Relaxed structures from a DFT study of EtI adsorbed on amorphous SiO2 with 4.1 OH per nm²

They can include metastable forms and reference structures, such as a clean host or a free molecule. Learned potentials proposed many of the starting structures, and made any amorphous part.

A slab (C2H17IO60Si29), relaxed in r2SCAN+rVV10 with the first 34 atoms held:
109
Lattice="12.0481 0 0 -0.1842 12.0409 0 0 0 32" pbc="T T F"
H 6.495 8.504 5
H 1.397 2.37 5.221
H 5.891 4.253 5.189
H 11.44 11.547 5.236
O 0.269 11.591 5.618
O 0.771 2.226 5.933
O 8.161 3.645 6.092
H 10.633 4.226 6.212
Si 6.606 3.958 6.436
Si 6.571 8.685 6.449
Si 0.771 0.764 6.654
O 7.192 10.182 6.744
H 2.94 4.14 6.884
Si 9.444 3.98 7.027
O 5.941 2.668 7.147
O 7.549 7.546 7.092
O 5.076 8.57 7.086
O 2.237 0.405 7.21
O 6.488 5.182 7.481
O 9.145 0.083 7.704
O 11.695 0.874 7.784
O 9.067 5.368 7.81
O 3.884 10.753 7.875
O 9.703 2.679 7.951
Si 7.654 6.183 7.968
Si 7.948 10.878 8
Si 3.326 0.06 8.346
Si 10.2 1.178 8.301
Si 4.285 9.267 8.312
O 8.806 9.659 8.647
O 2.967 8.441 8.835
O 6.863 11.426 9.101
O 5.329 9.28 9.562
O 2.308 11.819 9.685
Si 3.017 4.294 8.328
O 3.017 5.89 8.458
O 4.471 1.164 8.661
Si 5.367 2.513 8.668
O 4.383 3.744 8.991
O 1.805 3.591 9.147
O 7.319 6.42 9.535
Si 2.851 7.02 9.569
O 6.527 2.62 9.809
O 10.35 1.095 9.902
Si 9.196 9.472 10.216
O 1.403 6.787 10.265
O 11.726 3.279 10.543
O 10.679 10.004 10.503
O 4.131 7.027 10.579
Si 1.291 3.314 10.66
O 9.001 7.957 10.714
Si 7.106 11.485 10.706
O 9.039 3.178 10.777
Si 10.45 2.363 10.915
Si 4.959 8.401 10.911
O 7.963 0.857 11.04
Si 7.608 2.429 11.009
Si 7.655 7.081 10.966
Si 2.01 0.283 11.14
O 8.175 10.355 11.103
O 1.952 1.921 11.215
O 0.335 11.79 11.378
O 6.403 7.992 11.492
O 1.695 4.578 11.631
Si 1.17 6.128 11.733
O 5.863 11.313 11.726
O 3.961 9.26 11.842
Si 11.417 10.585 11.817
O 7.936 6.037 12.161
O 11.707 6.149 12.329
O 2.767 11.633 12.271
O 10.729 1.834 12.404
O 0.221 9.324 12.365
O 7.119 2.756 12.517
O 1.959 7.179 12.703
H 3.484 3.037 12.939
O 10.363 11.244 12.881
Si 3.368 10.277 12.954
H 5.323 4.683 13.39
Si 1.164 8.457 13.365
Si 5.956 11.265 13.379
Si 10.309 0.716 13.495
H 8.031 10.429 13.576
H 3.756 5.451 13.672
Si 8.246 6.428 13.725
O 8.753 0.967 13.831
Si 11.197 6.595 13.832
O 9.701 7.169 13.751
O 6.229 0.721 13.941
Si 7.379 1.854 13.877
C 3.825 3.301 13.936
O 2.278 9.501 13.877
O 7.13 10.249 13.869
O 4.572 10.671 13.935
C 4.432 4.673 14.028
H 7.022 8.284 14.161
H 4.455 2.517 14.345
O 7.102 7.342 14.374
O 0.147 7.752 14.415
O 8.378 5.061 14.6
H 0.039 1.146 14.799
O 11.132 5.298 14.81
O 11.156 0.905 14.852
H 11.917 4.737 14.897
H 9.287 4.888 14.899
H 4.745 4.914 15.044
H 7.527 3.695 15.078
O 7.22 2.771 15.172
I 2.014 3.111 15.155

A slab (C2H17IO60Si29), relaxed in r2SCAN+rVV10 with the first 34 atoms held:
109
Lattice="12.0481 0 0 -0.1842 12.0409 0 0 0 32" pbc="T T F"
H 6.495 8.504 5
H 1.397 2.37 5.221
H 5.891 4.253 5.189
H 11.44 11.547 5.236
O 0.269 11.591 5.618
O 0.771 2.226 5.933
O 8.161 3.645 6.092
H 10.633 4.226 6.212
Si 6.606 3.958 6.436
Si 6.571 8.685 6.449
Si 0.771 0.764 6.654
O 7.192 10.182 6.744
H 2.94 4.14 6.884
Si 9.444 3.98 7.027
O 5.941 2.668 7.147
O 7.549 7.546 7.092
O 5.076 8.57 7.086
O 2.237 0.405 7.21
O 6.488 5.182 7.481
O 9.145 0.083 7.704
O 11.695 0.874 7.784
O 9.067 5.368 7.81
O 3.884 10.753 7.875
O 9.703 2.679 7.951
Si 7.654 6.183 7.968
Si 7.948 10.878 8
Si 3.326 0.06 8.346
Si 10.2 1.178 8.301
Si 4.285 9.267 8.312
O 8.806 9.659 8.647
O 2.967 8.441 8.835
O 6.863 11.426 9.101
O 5.329 9.28 9.562
O 2.308 11.819 9.685
Si 3.009 4.291 8.327
O 3.013 5.888 8.456
O 4.474 1.161 8.659
Si 5.363 2.515 8.667
O 4.375 3.741 8.992
O 1.791 3.588 9.137
O 7.323 6.421 9.536
Si 2.85 7.019 9.565
O 6.53 2.63 9.802
O 10.352 1.1 9.904
Si 9.197 9.476 10.216
O 1.4 6.796 10.26
O 10.68 10.007 10.503
O 11.732 3.276 10.569
O 4.133 7.024 10.573
Si 1.3 3.31 10.659
O 9 7.963 10.719
Si 7.103 11.491 10.704
O 9.042 3.179 10.789
Si 10.453 2.362 10.926
Si 4.959 8.398 10.909
O 7.959 0.864 11.031
Si 7.605 2.436 11.005
Si 7.657 7.081 10.967
Si 2.014 0.282 11.143
O 8.176 10.362 11.105
O 1.968 1.918 11.194
O 0.336 11.788 11.384
O 6.404 7.989 11.494
O 1.722 4.584 11.608
Si 1.182 6.123 11.723
O 5.86 11.318 11.724
O 3.964 9.252 11.846
Si 11.423 10.58 11.819
O 7.947 6.04 12.163
O 11.723 6.13 12.33
O 2.773 11.622 12.264
O 10.719 1.825 12.418
O 0.216 9.315 12.37
O 7.099 2.759 12.509
O 1.967 7.178 12.694
O 10.357 11.223 12.886
H 3.762 3.284 12.986
Si 3.366 10.271 12.955
Si 1.168 8.448 13.362
H 7.999 10.383 13.449
Si 5.945 11.268 13.376
Si 10.277 0.697 13.479
Si 8.266 6.419 13.725
O 8.714 0.943 13.792
Si 11.219 6.568 13.835
O 9.725 7.15 13.759
O 6.198 0.725 13.942
Si 7.353 1.851 13.862
O 2.277 9.494 13.878
O 7.132 10.26 13.855
O 4.57 10.661 13.939
C 3.824 3.422 14.063
H 5.18 5.055 14.071
H 3.491 5.562 14.052
H 7.024 8.268 14.153
O 7.129 7.335 14.387
O 0.163 7.733 14.417
H 4.482 2.674 14.498
C 4.183 4.828 14.464
O 8.395 5.049 14.597
O 11.181 0.936 14.8
I 1.859 2.789 14.763
O 11.159 5.27 14.811
H 11.921 4.669 14.857
H 9.307 4.871 14.885
H 7.545 3.685 15.068
O 7.24 2.76 15.168
H 4.217 4.944 15.547
H 11.075 0.358 15.556

A slab (C2H17IO60Si29), relaxed in r2SCAN+rVV10 with the first 34 atoms held:
109
Lattice="12.0481 0 0 -0.1842 12.0409 0 0 0 32" pbc="T T F"
H 6.495 8.504 5
H 1.397 2.37 5.221
H 5.891 4.253 5.189
H 11.44 11.547 5.236
O 0.269 11.591 5.618
O 0.771 2.226 5.933
O 8.161 3.645 6.092
H 10.633 4.226 6.212
Si 6.606 3.958 6.436
Si 6.571 8.685 6.449
Si 0.771 0.764 6.654
O 7.192 10.182 6.744
H 2.94 4.14 6.884
Si 9.444 3.98 7.027
O 5.941 2.668 7.147
O 7.549 7.546 7.092
O 5.076 8.57 7.086
O 2.237 0.405 7.21
O 6.488 5.182 7.481
O 9.145 0.083 7.704
O 11.695 0.874 7.784
O 9.067 5.368 7.81
O 3.884 10.753 7.875
O 9.703 2.679 7.951
Si 7.654 6.183 7.968
Si 7.948 10.878 8
Si 3.326 0.06 8.346
Si 10.2 1.178 8.301
Si 4.285 9.267 8.312
O 8.806 9.659 8.647
O 2.967 8.441 8.835
O 6.863 11.426 9.101
O 5.329 9.28 9.562
O 2.308 11.819 9.685
Si 3.006 4.29 8.33
O 2.997 5.885 8.47
O 4.473 1.163 8.66
Si 5.364 2.516 8.669
O 4.377 3.744 8.99
O 1.794 3.58 9.142
O 7.318 6.419 9.535
Si 2.844 7.023 9.574
O 6.528 2.629 9.81
O 10.35 1.091 9.902
Si 9.198 9.472 10.215
O 1.395 6.813 10.277
O 10.686 9.99 10.493
O 11.73 3.266 10.569
O 4.128 7.028 10.579
Si 1.297 3.306 10.663
O 8.997 7.959 10.714
Si 7.106 11.489 10.705
O 9.047 3.175 10.783
Si 10.453 2.349 10.926
Si 4.957 8.401 10.911
O 7.96 0.862 11.036
Si 7.61 2.435 11.008
Si 7.651 7.082 10.964
Si 2.015 0.283 11.142
O 8.182 10.363 11.104
O 1.964 1.917 11.205
O 0.337 11.786 11.367
O 6.403 7.996 11.49
O 1.701 4.587 11.61
Si 1.167 6.127 11.733
O 5.864 11.322 11.728
O 3.964 9.256 11.85
Si 11.438 10.567 11.801
O 7.93 6.045 12.166
O 11.706 6.14 12.34
O 0.245 9.307 12.343
O 2.764 11.62 12.269
O 10.716 1.801 12.415
O 7.131 2.76 12.521
O 1.963 7.158 12.721
H 3.953 3.994 12.801
O 10.383 11.208 12.874
Si 3.365 10.274 12.959
Si 1.17 8.448 13.366
Si 5.946 11.28 13.381
Si 10.292 0.665 13.481
H 8.009 10.41 13.516
Si 8.234 6.459 13.723
O 9.693 7.196 13.74
O 8.736 0.922 13.813
C 4.324 4.058 13.824
Si 11.183 6.601 13.832
O 6.216 0.736 13.948
Si 7.385 1.848 13.869
H 5.117 4.813 13.851
O 2.283 9.487 13.885
O 7.123 10.264 13.868
O 4.568 10.676 13.94
H 4.758 3.099 14.102
H 7.008 8.323 14.139
O 7.092 7.383 14.362
O 0.142 7.753 14.413
H 2.741 5.387 14.513
O 8.356 5.109 14.624
O 11.196 0.791 14.819
C 3.241 4.462 14.789
O 11.086 5.32 14.828
I 1.649 2.97 14.857
H 11.812 4.671 14.873
H 9.274 4.946 14.911
H 7.571 3.699 15.056
O 7.336 2.756 15.18
H 10.795 1.171 15.603
H 3.585 4.52 15.818

A slab (C2H17IO60Si29), relaxed in r2SCAN+rVV10 with the first 34 atoms held:
109
Lattice="12.0481 0 0 -0.1842 12.0409 0 0 0 32" pbc="T T F"
H 6.495 8.504 5
H 1.397 2.37 5.221
H 5.891 4.253 5.189
H 11.44 11.547 5.236
O 0.269 11.591 5.618
O 0.771 2.226 5.933
O 8.161 3.645 6.092
H 10.633 4.226 6.212
Si 6.606 3.958 6.436
Si 6.571 8.685 6.449
Si 0.771 0.764 6.654
O 7.192 10.182 6.744
H 2.94 4.14 6.884
Si 9.444 3.98 7.027
O 5.941 2.668 7.147
O 7.549 7.546 7.092
O 5.076 8.57 7.086
O 2.237 0.405 7.21
O 6.488 5.182 7.481
O 9.145 0.083 7.704
O 11.695 0.874 7.784
O 9.067 5.368 7.81
O 3.884 10.753 7.875
O 9.703 2.679 7.951
Si 7.654 6.183 7.968
Si 7.948 10.878 8
Si 3.326 0.06 8.346
Si 10.2 1.178 8.301
Si 4.285 9.267 8.312
O 8.806 9.659 8.647
O 2.967 8.441 8.835
O 6.863 11.426 9.101
O 5.329 9.28 9.562
O 2.308 11.819 9.685
Si 3.014 4.293 8.328
O 3.006 5.889 8.453
O 4.471 1.165 8.661
Si 5.365 2.517 8.67
O 4.384 3.749 8.987
O 1.807 3.583 9.148
O 7.328 6.414 9.54
Si 2.853 7.017 9.566
O 6.524 2.628 9.814
O 10.349 1.09 9.902
Si 9.196 9.473 10.215
O 1.409 6.785 10.273
O 11.728 3.268 10.54
O 10.683 9.994 10.501
O 4.139 7.025 10.565
Si 1.295 3.303 10.661
O 9.003 7.961 10.714
Si 7.107 11.494 10.704
O 9.042 3.183 10.771
Si 10.449 2.361 10.909
Si 4.964 8.393 10.907
O 7.966 0.865 11.027
Si 7.609 2.438 11.009
Si 7.66 7.08 10.97
Si 2.013 0.279 11.142
O 8.18 10.365 11.104
O 1.948 1.911 11.217
O 0.338 11.778 11.374
O 6.41 7.997 11.488
O 1.679 4.565 11.633
Si 1.186 6.116 11.737
O 5.865 11.335 11.73
Si 11.432 10.567 11.81
O 3.974 9.247 11.854
O 7.954 6.064 12.186
O 11.722 6.138 12.346
O 2.769 11.616 12.266
O 10.72 1.83 12.403
O 0.232 9.307 12.364
O 7.145 2.755 12.527
O 1.97 7.174 12.706
O 10.381 11.212 12.889
Si 3.376 10.273 12.954
Si 1.178 8.448 13.364
Si 5.952 11.296 13.382
Si 10.308 0.692 13.466
H 8.028 10.481 13.526
Si 8.235 6.497 13.741
O 8.742 0.89 13.788
Si 11.204 6.595 13.835
O 9.72 7.19 13.767
Si 7.407 1.845 13.876
I 4.587 4.91 13.882
O 2.289 9.492 13.884
O 7.144 10.29 13.861
O 4.579 10.673 13.938
O 6.224 0.745 13.961
H 7.108 8.441 14.103
O 7.147 7.503 14.353
O 0.168 7.742 14.426
H 4.508 7.456 14.61
O 8.304 5.176 14.689
O 11.252 0.964 14.753
H 11.806 4.632 14.821
O 11.118 5.301 14.827
H 9.208 4.964 14.972
H 7.516 3.706 15.065
O 7.427 2.741 15.192
H 3.055 6.623 15.22
C 4.141 6.599 15.169
H 11.155 0.413 15.53
H 5.881 6.41 16.42
C 4.798 6.458 16.517
H 4.451 5.567 17.042
H 4.55 7.334 17.125
